Relaxed structures from a DFT study of these cases:
- a 2-atom Au cluster on Ru(0001), with a full layer of H in fcc hollows
- a single Au adatom on Ru(0001), with a full layer of H in fcc hollows
- a 3-atom Au cluster on Ru(0001), with a full layer of H in fcc hollows
- a 4-atom Au cluster on Ru(0001), with a full layer of H in fcc hollows
- a 5-atom Au cluster on Ru(0001), with a full layer of H in fcc hollows
- a 6-atom Au cluster on Ru(0001), with a full layer of H in fcc hollows

They can include metastable forms and reference structures, such as a clean host or a free molecule. Learned potentials proposed many of the starting structures, and made any amorphous part.

A slab (AuH16Ru64), relaxed in r2SCAN+rVV10 with the first 32 atoms held:
81
Lattice="10.788 0 0 -5.394 9.3427 0 0 0 25.9" pbc="T T F"
Ru -0.002 1.559 2
Ru 2.695 1.559 2
Ru 5.392 1.559 2
Ru 8.089 1.559 2
Ru -1.35 3.894 2
Ru 1.347 3.894 2
Ru 4.044 3.894 2
Ru 6.741 3.894 2
Ru -2.699 6.23 2
Ru -0.002 6.23 2
Ru 2.695 6.23 2
Ru 5.392 6.23 2
Ru -4.047 8.566 2
Ru -1.35 8.566 2
Ru 1.347 8.566 2
Ru 4.044 8.566 2
Ru 1.347 0.78 4.126
Ru 4.044 0.78 4.126
Ru 6.741 0.78 4.126
Ru 9.438 0.78 4.126
Ru -0.002 3.116 4.126
Ru 2.695 3.116 4.126
Ru 5.392 3.116 4.126
Ru 8.089 3.116 4.126
Ru -1.35 5.452 4.126
Ru 1.347 5.452 4.126
Ru 4.044 5.452 4.126
Ru 6.741 5.452 4.126
Ru -2.699 7.787 4.126
Ru -0.002 7.787 4.126
Ru 2.695 7.787 4.126
Ru 5.392 7.787 4.126
Ru -0.003 1.557 6.241
Ru 2.694 1.56 6.216
Ru 5.39 1.557 6.241
Ru 8.087 1.56 6.23
Ru -1.352 3.896 6.213
Ru 1.348 3.896 6.241
Ru 4.039 3.897 6.241
Ru 6.74 3.895 6.213
Ru -2.7 6.231 6.213
Ru -0.004 6.231 6.23
Ru 2.694 6.23 6.235
Ru 5.391 6.231 6.23
Ru -4.051 8.569 6.241
Ru -1.35 8.569 6.241
Ru 1.344 8.567 6.235
Ru 4.043 8.567 6.235
Ru 1.336 0.776 8.348
Ru 4.05 0.776 8.348
Ru 6.751 0.78 8.344
Ru 9.423 0.78 8.344
Ru -0.016 3.124 8.342
Ru 2.693 3.127 8.349
Ru 5.402 3.124 8.342
Ru 8.087 3.116 8.335
Ru -1.352 5.453 8.335
Ru 1.34 5.465 8.344
Ru 4.047 5.465 8.345
Ru 6.738 5.453 8.334
Ru -2.701 7.775 8.342
Ru 0.004 7.778 8.345
Ru 2.693 7.789 8.347
Ru 5.383 7.778 8.344
H 5.395 0 9.369
H 8.087 0.001 9.389
H 10.78 0 9.368
H -1.352 2.346 9.38
H 6.738 2.346 9.38
H 1.189 2.429 9.433
H 4.199 2.428 9.434
H -0.01 4.67 9.38
H 2.693 4.679 9.368
H 5.396 4.67 9.38
H 8.087 4.674 9.364
H -4.043 7.007 9.38
H -1.359 7.007 9.38
H 1.346 7.011 9.389
H 4.04 7.011 9.39
H -2.699 9.164 9.435
Au 2.691 1.559 10.651

A slab (AuH16Ru64), relaxed in r2SCAN+rVV10 with the first 32 atoms held:
81
Lattice="10.788 0 0 -5.394 9.3427 0 0 0 25.9" pbc="T T F"
Ru -0.002 1.559 2
Ru 2.695 1.559 2
Ru 5.392 1.559 2
Ru 8.089 1.559 2
Ru -1.35 3.894 2
Ru 1.347 3.894 2
Ru 4.044 3.894 2
Ru 6.741 3.894 2
Ru -2.699 6.23 2
Ru -0.002 6.23 2
Ru 2.695 6.23 2
Ru 5.392 6.23 2
Ru -4.047 8.566 2
Ru -1.35 8.566 2
Ru 1.347 8.566 2
Ru 4.044 8.566 2
Ru 1.347 0.78 4.126
Ru 4.044 0.78 4.126
Ru 6.741 0.78 4.126
Ru 9.438 0.78 4.126
Ru -0.002 3.116 4.126
Ru 2.695 3.116 4.126
Ru 5.392 3.116 4.126
Ru 8.089 3.116 4.126
Ru -1.35 5.452 4.126
Ru 1.347 5.452 4.126
Ru 4.044 5.452 4.126
Ru 6.741 5.452 4.126
Ru -2.699 7.787 4.126
Ru -0.002 7.787 4.126
Ru 2.695 7.787 4.126
Ru 5.392 7.787 4.126
Ru 0.001 1.56 6.232
Ru 2.697 1.557 6.229
Ru 5.391 1.559 6.222
Ru 8.091 1.56 6.226
Ru -1.349 3.897 6.232
Ru 1.347 3.895 6.233
Ru 4.042 3.898 6.234
Ru 6.741 3.894 6.243
Ru -2.698 6.229 6.224
Ru -0.003 6.233 6.229
Ru 2.697 6.228 6.234
Ru 5.396 6.232 6.219
Ru -4.048 8.568 6.223
Ru -1.358 8.562 6.25
Ru 1.346 8.565 6.222
Ru 4.043 8.567 6.243
Ru 1.343 0.8 8.334
Ru 4.056 0.805 8.339
Ru 6.742 0.781 8.332
Ru 9.439 0.79 8.339
Ru -0.002 3.116 8.346
Ru 2.698 3.114 8.344
Ru 5.387 3.106 8.341
Ru 8.099 3.111 8.339
Ru -1.335 5.438 8.334
Ru 6.736 5.447 8.32
Ru 1.346 5.454 8.344
Ru 4.047 5.453 8.347
Ru 0.027 7.785 8.339
Ru 2.684 7.788 8.342
Ru 5.386 7.786 8.319
Ru -2.701 7.786 8.424
H 2.723 0.027 9.346
H -1.315 7.021 9.346
H 5.387 -0.001 9.371
H 8.097 0.003 9.371
H 10.782 0.006 9.357
H -1.348 2.338 9.386
H 1.344 2.338 9.38
H 4.043 2.342 9.394
H 6.745 2.343 9.371
H 5.403 4.622 9.363
H -0.001 4.671 9.381
H 2.697 4.674 9.373
H 8.091 4.668 9.357
H 1.352 7.005 9.394
H 4.005 7.043 9.363
H -2.838 7.704 10.149
Au 6.448 6.841 10.598

A slab (AuH16Ru64), relaxed in RPBE with the first 32 atoms held:
81
Lattice="10.788 0 0 -5.394 9.3427 0 0 0 25.9" pbc="T T F"
Ru -0.002 1.559 2
Ru 2.695 1.559 2
Ru 5.392 1.559 2
Ru 8.089 1.559 2
Ru -1.35 3.894 2
Ru 1.347 3.894 2
Ru 4.044 3.894 2
Ru 6.741 3.894 2
Ru -2.699 6.23 2
Ru -0.002 6.23 2
Ru 2.695 6.23 2
Ru 5.392 6.23 2
Ru -4.047 8.566 2
Ru -1.35 8.566 2
Ru 1.347 8.566 2
Ru 4.044 8.566 2
Ru 1.347 0.78 4.126
Ru 4.044 0.78 4.126
Ru 6.741 0.78 4.126
Ru 9.438 0.78 4.126
Ru -0.002 3.116 4.126
Ru 2.695 3.116 4.126
Ru 5.392 3.116 4.126
Ru 8.089 3.116 4.126
Ru -1.35 5.452 4.126
Ru 1.347 5.452 4.126
Ru 4.044 5.452 4.126
Ru 6.741 5.452 4.126
Ru -2.699 7.787 4.126
Ru -0.002 7.787 4.126
Ru 2.695 7.787 4.126
Ru 5.392 7.787 4.126
Ru 0.001 1.556 6.291
Ru 2.695 1.559 6.264
Ru 5.39 1.556 6.291
Ru 8.089 1.559 6.277
Ru -1.351 3.895 6.259
Ru 1.35 3.894 6.291
Ru 4.04 3.894 6.291
Ru 6.741 3.895 6.259
Ru -2.699 6.229 6.259
Ru -0.002 6.23 6.277
Ru 2.695 6.229 6.282
Ru 5.393 6.23 6.277
Ru -4.049 8.569 6.291
Ru -1.349 8.569 6.291
Ru 1.346 8.566 6.282
Ru 4.044 8.566 6.282
Ru 6.752 0.778 8.437
Ru 9.427 0.778 8.437
Ru -0.011 3.121 8.433
Ru 5.402 3.121 8.433
Ru 8.089 3.116 8.427
Ru -1.35 5.452 8.428
Ru 1.343 5.462 8.437
Ru 4.048 5.462 8.437
Ru 6.741 5.452 8.428
Ru -2.699 7.777 8.433
Ru 0.005 7.779 8.437
Ru 2.695 7.787 8.44
Ru 5.386 7.779 8.437
Ru 1.34 0.776 8.45
Ru 4.051 0.776 8.451
Ru 2.695 3.124 8.451
H -1.349 2.346 9.489
H 6.74 2.346 9.489
H -2.698 4.673 9.478
H -0.009 4.668 9.489
H 2.695 4.684 9.484
H 5.399 4.668 9.489
H -4.039 7.005 9.489
H -1.358 7.005 9.489
H 1.349 7.01 9.5
H 4.041 7.01 9.499
H 0.008 9.339 9.484
H 2.695 9.341 9.499
H 5.383 9.339 9.484
H 1.189 2.429 9.552
H 4.203 2.429 9.552
H -2.697 9.16 9.553
Au 2.694 1.558 10.855

A slab (AuH16Ru64), relaxed in PBEsol with the first 32 atoms held:
81
Lattice="10.788 0 0 -5.394 9.3427 0 0 0 25.9" pbc="T T F"
Ru -0.002 1.559 2
Ru 2.695 1.559 2
Ru 5.392 1.559 2
Ru 8.089 1.559 2
Ru -1.35 3.894 2
Ru 1.347 3.894 2
Ru 4.044 3.894 2
Ru 6.741 3.894 2
Ru -2.699 6.23 2
Ru -0.002 6.23 2
Ru 2.695 6.23 2
Ru 5.392 6.23 2
Ru -4.047 8.566 2
Ru -1.35 8.566 2
Ru 1.347 8.566 2
Ru 4.044 8.566 2
Ru 1.347 0.78 4.126
Ru 4.044 0.78 4.126
Ru 6.741 0.78 4.126
Ru 9.438 0.78 4.126
Ru -0.002 3.116 4.126
Ru 2.695 3.116 4.126
Ru 5.392 3.116 4.126
Ru 8.089 3.116 4.126
Ru -1.35 5.452 4.126
Ru 1.347 5.452 4.126
Ru 4.044 5.452 4.126
Ru 6.741 5.452 4.126
Ru -2.699 7.787 4.126
Ru -0.002 7.787 4.126
Ru 2.695 7.787 4.126
Ru 5.392 7.787 4.126
Ru 0 1.555 6.232
Ru 2.696 1.558 6.214
Ru 5.392 1.555 6.232
Ru 8.09 1.558 6.222
Ru -1.35 3.894 6.209
Ru 1.351 3.895 6.232
Ru 4.041 3.895 6.232
Ru 6.742 3.894 6.208
Ru -2.698 6.229 6.209
Ru -0.001 6.23 6.222
Ru 2.696 6.229 6.226
Ru 5.393 6.23 6.222
Ru -4.049 8.568 6.232
Ru -1.347 8.568 6.232
Ru 1.347 8.566 6.226
Ru 4.045 8.566 6.226
Ru 1.336 0.773 8.338
Ru 4.057 0.773 8.338
Ru 6.753 0.778 8.33
Ru 9.428 0.778 8.33
Ru -0.012 3.122 8.324
Ru 2.696 3.129 8.338
Ru 5.404 3.122 8.324
Ru 8.09 3.114 8.321
Ru -1.348 5.452 8.322
Ru 1.343 5.462 8.33
Ru 4.049 5.462 8.33
Ru 6.741 5.452 8.322
Ru -2.698 7.774 8.325
Ru 0.006 7.778 8.33
Ru 2.696 7.787 8.331
Ru 5.386 7.778 8.33
H -1.347 2.345 9.364
H 6.74 2.345 9.363
H 1.2 2.423 9.434
H 4.193 2.422 9.434
H -2.698 4.672 9.351
H -0.007 4.667 9.364
H 2.696 4.682 9.361
H 5.399 4.667 9.364
H -4.038 7.006 9.364
H -1.357 7.006 9.364
H 1.35 7.01 9.373
H 4.042 7.01 9.372
H -2.697 9.172 9.435
H 0.007 9.339 9.36
H 2.696 9.341 9.373
H 5.385 9.339 9.361
Au 2.695 1.558 10.616

A slab (Au2H16Ru64), relaxed in r2SCAN+rVV10 with the first 32 atoms held:
82
Lattice="10.788 0 0 -5.394 9.3427 0 0 0 25.9" pbc="T T F"
Ru -0.002 1.559 2
Ru 2.695 1.559 2
Ru 5.392 1.559 2
Ru 8.089 1.559 2
Ru -1.35 3.894 2
Ru 1.347 3.894 2
Ru 4.044 3.894 2
Ru 6.741 3.894 2
Ru -2.699 6.23 2
Ru -0.002 6.23 2
Ru 2.695 6.23 2
Ru 5.392 6.23 2
Ru -4.047 8.566 2
Ru -1.35 8.566 2
Ru 1.347 8.566 2
Ru 4.044 8.566 2
Ru 1.347 0.78 4.126
Ru 4.044 0.78 4.126
Ru 6.741 0.78 4.126
Ru 9.438 0.78 4.126
Ru -0.002 3.116 4.126
Ru 2.695 3.116 4.126
Ru 5.392 3.116 4.126
Ru 8.089 3.116 4.126
Ru -1.35 5.452 4.126
Ru 1.347 5.452 4.126
Ru 4.044 5.452 4.126
Ru 6.741 5.452 4.126
Ru -2.699 7.787 4.126
Ru -0.002 7.787 4.126
Ru 2.695 7.787 4.126
Ru 5.392 7.787 4.126
Ru -0.002 1.558 6.23
Ru 2.695 1.561 6.224
Ru 5.392 1.559 6.229
Ru 8.089 1.56 6.234
Ru -1.351 3.894 6.233
Ru 1.345 3.894 6.234
Ru 4.045 3.896 6.237
Ru 6.741 3.894 6.234
Ru -2.7 6.23 6.23
Ru -0.003 6.229 6.234
Ru 2.695 6.23 6.219
Ru 5.392 6.229 6.237
Ru -4.048 8.565 6.221
Ru -1.348 8.565 6.225
Ru 1.348 8.567 6.236
Ru 4.042 8.567 6.236
Ru 1.346 0.78 8.338
Ru 4.044 0.781 8.339
Ru 6.737 0.785 8.342
Ru 9.44 0.787 8.343
Ru -0.006 3.11 8.341
Ru 2.696 3.102 8.341
Ru 5.395 3.111 8.342
Ru 8.089 3.116 8.348
Ru -1.358 5.451 8.341
Ru 1.352 5.455 8.347
Ru 4.038 5.455 8.348
Ru 6.747 5.451 8.343
Ru -2.7 7.787 8.338
Ru -0.014 7.795 8.341
Ru 2.694 7.782 8.347
Ru 5.404 7.794 8.341
H 2.695 0.002 9.368
H 8.088 0.005 9.364
H 1.35 2.336 9.378
H 4.04 2.34 9.381
H 6.743 2.339 9.38
H 9.436 2.339 9.382
H 2.678 4.593 9.415
H -0.003 4.673 9.363
H 5.395 4.671 9.365
H 8.089 4.671 9.381
H -1.35 7.012 9.378
H 1.279 7.033 9.422
H 6.736 7.011 9.38
H 4.126 7.062 9.403
H -0.003 9.341 9.38
H 5.393 9.341 9.379
Au 2.668 6.227 10.723
Au 2.871 6.269 13.204

A slab (Au2H16Ru64), relaxed in r2SCAN+rVV10 with the first 32 atoms held:
82
Lattice="10.788 0 0 -5.394 9.3427 0 0 0 25.9" pbc="T T F"
Ru -0.002 1.559 2
Ru 2.695 1.559 2
Ru 5.392 1.559 2
Ru 8.089 1.559 2
Ru -1.35 3.894 2
Ru 1.347 3.894 2
Ru 4.044 3.894 2
Ru 6.741 3.894 2
Ru -2.699 6.23 2
Ru -0.002 6.23 2
Ru 2.695 6.23 2
Ru 5.392 6.23 2
Ru -4.047 8.566 2
Ru -1.35 8.566 2
Ru 1.347 8.566 2
Ru 4.044 8.566 2
Ru 1.347 0.78 4.126
Ru 4.044 0.78 4.126
Ru 6.741 0.78 4.126
Ru 9.438 0.78 4.126
Ru -0.002 3.116 4.126
Ru 2.695 3.116 4.126
Ru 5.392 3.116 4.126
Ru 8.089 3.116 4.126
Ru -1.35 5.452 4.126
Ru 1.347 5.452 4.126
Ru 4.044 5.452 4.126
Ru 6.741 5.452 4.126
Ru -2.699 7.787 4.126
Ru -0.002 7.787 4.126
Ru 2.695 7.787 4.126
Ru 5.392 7.787 4.126
Ru -0.002 1.559 6.23
Ru 2.695 1.56 6.222
Ru 5.392 1.559 6.23
Ru 8.089 1.56 6.233
Ru -1.351 3.894 6.233
Ru 1.345 3.895 6.236
Ru 4.045 3.895 6.236
Ru 6.741 3.894 6.233
Ru -2.699 6.23 6.23
Ru -0.002 6.228 6.235
Ru 2.695 6.23 6.22
Ru 5.392 6.228 6.236
Ru -4.049 8.565 6.223
Ru -1.349 8.565 6.224
Ru 1.348 8.567 6.235
Ru 4.042 8.567 6.235
Ru 1.348 0.78 8.338
Ru 4.043 0.78 8.338
Ru 6.739 0.785 8.342
Ru 9.44 0.785 8.342
Ru -0.005 3.112 8.342
Ru 2.696 3.102 8.34
Ru 5.396 3.112 8.343
Ru 8.089 3.116 8.347
Ru -1.355 5.451 8.342
Ru 1.35 5.454 8.347
Ru 4.041 5.453 8.347
Ru 6.746 5.451 8.343
Ru -2.699 7.787 8.339
Ru -0.013 7.794 8.34
Ru 2.695 7.783 8.348
Ru 5.405 7.794 8.34
H 0 0 9.378
H 2.695 0.002 9.37
H 5.391 0 9.378
H 8.09 0.004 9.366
H 1.349 2.337 9.378
H 4.042 2.338 9.379
H 6.742 2.338 9.379
H 9.437 2.338 9.38
H 2.69 4.587 9.408
H -0.004 4.671 9.366
H 5.396 4.671 9.367
H 8.09 4.671 9.379
H -1.349 7.01 9.378
H 1.284 7.048 9.417
H 6.739 7.01 9.379
H 4.112 7.057 9.41
Au 2.689 6.235 10.722
Au 2.764 6.16 13.209

A slab (Au2H16Ru64), relaxed in r2SCAN+rVV10 with the first 32 atoms held:
82
Lattice="10.788 0 0 -5.394 9.3427 0 0 0 25.9" pbc="T T F"
Ru -0.002 1.559 2
Ru 2.695 1.559 2
Ru 5.392 1.559 2
Ru 8.089 1.559 2
Ru -1.35 3.894 2
Ru 1.347 3.894 2
Ru 4.044 3.894 2
Ru 6.741 3.894 2
Ru -2.699 6.23 2
Ru -0.002 6.23 2
Ru 2.695 6.23 2
Ru 5.392 6.23 2
Ru -4.047 8.566 2
Ru -1.35 8.566 2
Ru 1.347 8.566 2
Ru 4.044 8.566 2
Ru 1.347 0.78 4.126
Ru 4.044 0.78 4.126
Ru 6.741 0.78 4.126
Ru 9.438 0.78 4.126
Ru -0.002 3.116 4.126
Ru 2.695 3.116 4.126
Ru 5.392 3.116 4.126
Ru 8.089 3.116 4.126
Ru -1.35 5.452 4.126
Ru 1.347 5.452 4.126
Ru 4.044 5.452 4.126
Ru 6.741 5.452 4.126
Ru -2.699 7.787 4.126
Ru -0.002 7.787 4.126
Ru 2.695 7.787 4.126
Ru 5.392 7.787 4.126
Ru -0.001 1.561 6.231
Ru 2.694 1.555 6.239
Ru 5.398 1.562 6.224
Ru 8.089 1.559 6.228
Ru -1.357 3.891 6.247
Ru 1.344 3.892 6.211
Ru 4.046 3.893 6.247
Ru 6.741 3.895 6.228
Ru -2.697 6.23 6.231
Ru -0.005 6.229 6.212
Ru 2.695 6.23 6.224
Ru 5.395 6.229 6.231
Ru -4.045 8.567 6.235
Ru -1.354 8.566 6.239
Ru 1.346 8.569 6.247
Ru 4.044 8.568 6.231
Ru 6.758 0.774 8.314
Ru 9.45 0.766 8.336
Ru 0.026 3.114 8.336
Ru 2.671 3.126 8.335
Ru 5.396 3.133 8.314
Ru 1.344 5.45 8.329
Ru -1.338 5.475 8.336
Ru 4.044 5.463 8.34
Ru 6.735 5.469 8.336
Ru -0.005 7.761 8.335
Ru 2.706 7.781 8.34
Ru 5.389 7.785 8.342
Ru 1.342 0.781 8.351
Ru 4.042 0.779 8.364
Ru 8.056 3.097 8.442
Ru -2.7 7.782 8.351
H -1.302 2.353 9.337
H 3.978 2.47 9.328
H -2.661 4.707 9.337
H 0.08 9.221 9.328
H 1.352 2.331 9.399
H -0.014 4.666 9.371
H 2.694 4.675 9.368
H 5.387 4.694 9.365
H -1.353 7.015 9.399
H 1.348 7.006 9.368
H 4.042 7.007 9.387
H 6.734 7.007 9.381
H -2.738 9.322 9.409
H 2.711 9.328 9.365
H 5.388 9.34 9.381
H 7.931 3.024 10.241
Au 6.493 2.194 10.648
Au 4.268 0.908 11.025

A slab (Au2H16Ru64), relaxed in RPBE with the first 32 atoms held:
82
Lattice="10.788 0 0 -5.394 9.3427 0 0 0 25.9" pbc="T T F"
Ru -0.002 1.559 2
Ru 2.695 1.559 2
Ru 5.392 1.559 2
Ru 8.089 1.559 2
Ru -1.35 3.894 2
Ru 1.347 3.894 2
Ru 4.044 3.894 2
Ru 6.741 3.894 2
Ru -2.699 6.23 2
Ru -0.002 6.23 2
Ru 2.695 6.23 2
Ru 5.392 6.23 2
Ru -4.047 8.566 2
Ru -1.35 8.566 2
Ru 1.347 8.566 2
Ru 4.044 8.566 2
Ru 1.347 0.78 4.126
Ru 4.044 0.78 4.126
Ru 6.741 0.78 4.126
Ru 9.438 0.78 4.126
Ru -0.002 3.116 4.126
Ru 2.695 3.116 4.126
Ru 5.392 3.116 4.126
Ru 8.089 3.116 4.126
Ru -1.35 5.452 4.126
Ru 1.347 5.452 4.126
Ru 4.044 5.452 4.126
Ru 6.741 5.452 4.126
Ru -2.699 7.787 4.126
Ru -0.002 7.787 4.126
Ru 2.695 7.787 4.126
Ru 5.392 7.787 4.126
Ru -0.001 1.559 6.277
Ru 2.695 1.56 6.269
Ru 5.392 1.559 6.277
Ru 8.089 1.56 6.28
Ru -1.351 3.894 6.28
Ru 1.346 3.896 6.284
Ru 4.045 3.896 6.284
Ru 6.742 3.894 6.28
Ru -2.699 6.231 6.277
Ru -0.001 6.228 6.284
Ru 2.695 6.23 6.27
Ru 5.392 6.228 6.284
Ru -4.048 8.565 6.27
Ru -1.349 8.565 6.271
Ru 1.349 8.566 6.284
Ru 4.042 8.566 6.284
Ru 1.347 0.78 8.431
Ru 4.044 0.78 8.431
Ru 6.739 0.785 8.434
Ru 9.44 0.786 8.434
Ru -0.006 3.112 8.434
Ru 2.696 3.104 8.432
Ru 5.396 3.112 8.434
Ru 8.089 3.116 8.441
Ru -1.355 5.451 8.434
Ru 1.352 5.455 8.449
Ru 4.039 5.454 8.449
Ru 6.746 5.45 8.434
Ru -2.699 7.787 8.432
Ru -0.012 7.793 8.432
Ru 2.695 7.781 8.45
Ru 5.403 7.793 8.432
H 0 -0.001 9.488
H 2.695 0.002 9.482
H 5.391 0 9.488
H 8.089 0.008 9.479
H 1.349 2.338 9.488
H 4.041 2.338 9.489
H 6.743 2.338 9.492
H 9.436 2.338 9.492
H 2.692 4.593 9.536
H -0.008 4.67 9.479
H 5.399 4.669 9.48
H 8.089 4.671 9.492
H -1.349 7.011 9.489
H 1.286 7.046 9.542
H 6.739 7.01 9.489
H 4.109 7.053 9.537
Au 2.688 6.237 10.929
Au 2.726 6.197 13.473

A slab (Au2H16Ru64), relaxed in PBEsol with the first 32 atoms held:
82
Lattice="10.788 0 0 -5.394 9.3427 0 0 0 25.9" pbc="T T F"
Ru -0.002 1.559 2
Ru 2.695 1.559 2
Ru 5.392 1.559 2
Ru 8.089 1.559 2
Ru -1.35 3.894 2
Ru 1.347 3.894 2
Ru 4.044 3.894 2
Ru 6.741 3.894 2
Ru -2.699 6.23 2
Ru -0.002 6.23 2
Ru 2.695 6.23 2
Ru 5.392 6.23 2
Ru -4.047 8.566 2
Ru -1.35 8.566 2
Ru 1.347 8.566 2
Ru 4.044 8.566 2
Ru 1.347 0.78 4.126
Ru 4.044 0.78 4.126
Ru 6.741 0.78 4.126
Ru 9.438 0.78 4.126
Ru -0.002 3.116 4.126
Ru 2.695 3.116 4.126
Ru 5.392 3.116 4.126
Ru 8.089 3.116 4.126
Ru -1.35 5.452 4.126
Ru 1.347 5.452 4.126
Ru 4.044 5.452 4.126
Ru 6.741 5.452 4.126
Ru -2.699 7.787 4.126
Ru -0.002 7.787 4.126
Ru 2.695 7.787 4.126
Ru 5.392 7.787 4.126
Ru -0.001 1.559 6.222
Ru 2.695 1.56 6.215
Ru 5.392 1.559 6.222
Ru 8.089 1.56 6.224
Ru -1.351 3.894 6.224
Ru 1.345 3.895 6.228
Ru 4.045 3.896 6.228
Ru 6.742 3.894 6.225
Ru -2.699 6.23 6.222
Ru -0.001 6.228 6.228
Ru 2.695 6.23 6.214
Ru 5.392 6.228 6.228
Ru -4.049 8.565 6.216
Ru -1.349 8.565 6.217
Ru 1.348 8.566 6.228
Ru 4.042 8.567 6.228
Ru 1.347 0.78 8.324
Ru 4.044 0.78 8.324
Ru 6.739 0.786 8.328
Ru 9.44 0.786 8.328
Ru -0.006 3.111 8.328
Ru 2.696 3.103 8.327
Ru 5.396 3.111 8.328
Ru 8.089 3.116 8.333
Ru -1.356 5.45 8.328
Ru 1.351 5.454 8.337
Ru 4.04 5.454 8.337
Ru 6.746 5.45 8.328
Ru -2.699 7.787 8.325
Ru -0.013 7.794 8.327
Ru 2.695 7.783 8.338
Ru 5.404 7.793 8.327
H 0 0 9.363
H 2.695 0.002 9.355
H 5.391 0 9.364
H 8.089 0.005 9.354
H 1.349 2.337 9.364
H 4.042 2.338 9.364
H 6.743 2.338 9.366
H 9.436 2.338 9.366
H 2.692 4.59 9.415
H -0.005 4.671 9.354
H 5.396 4.671 9.354
H 8.089 4.67 9.366
H -1.35 7.011 9.364
H 1.282 7.048 9.42
H 6.739 7.01 9.364
H 4.112 7.054 9.416
Au 2.691 6.233 10.692
Au 2.718 6.207 13.178

A slab (Au3H16Ru64), relaxed in r2SCAN+rVV10 with the first 32 atoms held:
83
Lattice="10.788 0 0 -5.394 9.3427 0 0 0 25.9" pbc="T T F"
Ru -0.002 1.559 2
Ru 2.695 1.559 2
Ru 5.392 1.559 2
Ru 8.089 1.559 2
Ru -1.35 3.894 2
Ru 1.347 3.894 2
Ru 4.044 3.894 2
Ru 6.741 3.894 2
Ru -2.699 6.23 2
Ru -0.002 6.23 2
Ru 2.695 6.23 2
Ru 5.392 6.23 2
Ru -4.047 8.566 2
Ru -1.35 8.566 2
Ru 1.347 8.566 2
Ru 4.044 8.566 2
Ru 1.347 0.78 4.126
Ru 4.044 0.78 4.126
Ru 6.741 0.78 4.126
Ru 9.438 0.78 4.126
Ru -0.002 3.116 4.126
Ru 2.695 3.116 4.126
Ru 5.392 3.116 4.126
Ru 8.089 3.116 4.126
Ru -1.35 5.452 4.126
Ru 1.347 5.452 4.126
Ru 4.044 5.452 4.126
Ru 6.741 5.452 4.126
Ru -2.699 7.787 4.126
Ru -0.002 7.787 4.126
Ru 2.695 7.787 4.126
Ru 5.392 7.787 4.126
Ru 2.692 1.554 6.22
Ru 5.391 1.559 6.248
Ru 8.089 1.554 6.22
Ru -1.353 3.895 6.236
Ru 1.346 3.895 6.236
Ru 4.046 3.9 6.22
Ru 6.736 3.899 6.22
Ru -0.003 6.232 6.236
Ru 5.391 6.221 6.229
Ru -4.04 8.572 6.229
Ru -1.357 8.568 6.22
Ru 1.351 8.568 6.221
Ru 4.034 8.572 6.229
Ru -0.003 1.56 6.252
Ru -2.7 6.231 6.253
Ru 2.693 6.231 6.252
Ru 4.041 0.78 8.338
Ru 6.74 0.781 8.34
Ru -0.003 3.147 8.345
Ru 2.696 3.115 8.327
Ru 5.391 3.119 8.338
Ru 8.084 3.115 8.326
Ru -1.327 5.438 8.346
Ru 1.319 5.438 8.345
Ru -0.004 7.792 8.326
Ru 5.39 7.788 8.256
Ru 1.361 0.781 8.367
Ru 9.419 0.781 8.367
Ru 4.05 5.439 8.368
Ru 6.731 5.438 8.367
Ru -2.692 7.802 8.367
Ru 2.685 7.803 8.367
H 5.39 0.004 9.375
H 4.043 2.338 9.373
H 6.737 2.338 9.375
H 1.399 2.354 9.359
H 9.382 2.356 9.359
H 2.707 4.619 9.359
H 8.075 4.619 9.359
H -0.004 4.674 9.418
H -1.311 7.048 9.359
H 1.303 7.048 9.359
H -0.003 0.8 9.484
H -3.364 6.614 9.484
H 3.351 6.611 9.484
H 2.726 0.024 9.565
H 8.052 0.023 9.567
H 5.388 4.636 9.565
Au 5.389 6.232 10.705
Au -4.05 8.568 10.704
Au 4.04 8.568 10.704

A slab (Au3H16Ru64), relaxed in r2SCAN+rVV10 with the first 32 atoms held:
83
Lattice="10.788 0 0 -5.394 9.3427 0 0 0 25.9" pbc="T T F"
Ru -0.002 1.559 2
Ru 2.695 1.559 2
Ru 5.392 1.559 2
Ru 8.089 1.559 2
Ru -1.35 3.894 2
Ru 1.347 3.894 2
Ru 4.044 3.894 2
Ru 6.741 3.894 2
Ru -2.699 6.23 2
Ru -0.002 6.23 2
Ru 2.695 6.23 2
Ru 5.392 6.23 2
Ru -4.047 8.566 2
Ru -1.35 8.566 2
Ru 1.347 8.566 2
Ru 4.044 8.566 2
Ru 1.347 0.78 4.126
Ru 4.044 0.78 4.126
Ru 6.741 0.78 4.126
Ru 9.438 0.78 4.126
Ru -0.002 3.116 4.126
Ru 2.695 3.116 4.126
Ru 5.392 3.116 4.126
Ru 8.089 3.116 4.126
Ru -1.35 5.452 4.126
Ru 1.347 5.452 4.126
Ru 4.044 5.452 4.126
Ru 6.741 5.452 4.126
Ru -2.699 7.787 4.126
Ru -0.002 7.787 4.126
Ru 2.695 7.787 4.126
Ru 5.392 7.787 4.126
Ru -0.002 1.559 6.223
Ru 5.393 1.559 6.223
Ru 8.089 1.552 6.237
Ru -1.353 3.898 6.213
Ru 1.349 3.896 6.234
Ru 4.042 3.896 6.234
Ru 6.743 3.898 6.213
Ru -2.699 6.23 6.238
Ru 0.002 6.231 6.245
Ru 2.695 6.232 6.235
Ru 5.388 6.231 6.245
Ru -4.052 8.566 6.224
Ru -1.346 8.566 6.224
Ru 1.345 8.566 6.231
Ru 4.045 8.566 6.231
Ru 2.695 1.56 6.255
Ru 6.748 0.786 8.34
Ru 9.43 0.786 8.34
Ru -0.011 3.129 8.331
Ru 5.402 3.13 8.331
Ru 8.089 3.127 8.335
Ru 2.695 3.153 8.343
Ru -1.354 5.425 8.339
Ru 1.355 5.447 8.349
Ru 4.036 5.447 8.349
Ru 6.745 5.425 8.339
Ru -2.699 7.781 8.296
Ru 2.695 7.788 8.336
Ru 1.336 0.772 8.358
Ru 4.054 0.772 8.358
Ru -0.002 7.799 8.37
Ru 5.393 7.799 8.37
H 1.291 2.349 9.347
H 4.099 2.348 9.347
H 8.089 0.016 9.383
H -1.349 2.338 9.372
H 6.739 2.338 9.372
H -2.698 4.678 9.399
H -0.003 4.674 9.384
H 2.695 4.681 9.407
H 5.394 4.674 9.384
H -1.305 6.897 9.381
H 6.695 6.897 9.381
H 1.341 7.008 9.373
H 4.049 7.008 9.372
H 2.695 0.778 9.473
H 0.064 9.329 9.537
H 5.325 9.327 9.538
Au -4.119 8.617 10.714
Au -1.279 8.615 10.714
Au -2.699 8.439 12.883
